Relaxed crystal structures

La3Ni4P4O2 (I4/mmm), relaxed in r2SCAN:
{"group": "I4/mmm", "cell": {"a": 3.957, "c": 27.148}, "sites": [["La", "2a", 0, 0, 0], ["La", "4e", 0, 0, 0.2969], ["Ni", "8g", 0, 0.5, 0.0953], ["P", "4e", 0, 0, 0.1341], ["P", "4e", 0, 0, 0.4449], ["O", "4d", 0, 0.5, 0.25]]}

La3Ni2O6 (I4/mmm), relaxed in r2SCAN:
{"group": "I4/mmm", "cell": {"a": 3.942, "c": 19.517}, "sites": [["La", "2b", 0, 0, 0.5], ["La", "4e", 0, 0, 0.3162], ["Ni", "4e", 0, 0, 0.0823], ["O", "4d", 0, 0.5, 0.25], ["O", "8g", 0, 0.5, 0.0835]]}

La2CuNiO6 (R-3), relaxed in r2SCAN:
{"group": "R-3", "cell": {"a": 5.47, "c": 13.122}, "sites": [["La", "6c", 0, 0, 0.2497], ["Ni", "3a", 0, 0, 0], ["Cu", "3b", 0, 0, 0.5], ["O", "18f", 0.5549, 0.0088, 0.2514]]}

Ac2CuNiO6 (Fm-3m), relaxed in r2SCAN:
{"group": "Fm-3m", "cell": {"a": 7.799}, "sites": [["Cu", "4a", 0, 0, 0], ["Ni", "4b", 0.5, 0.5, 0.5], ["Ac", "8c", 0.25, 0.25, 0.25], ["O", "24e", 0.2555, 0, 0]]}

LaAcNi2O6 (R32), relaxed in r2SCAN:
{"group": "R32", "cell": {"a": 5.492, "c": 13.278}, "sites": [["La", "3a", 0, 0, 0], ["Ac", "3b", 0, 0, 0.5], ["Ni", "6c", 0, 0, 0.2502], ["O", "9d", 0.5479, 0, 0], ["O", "9e", 0.4675, 0, 0.5]]}
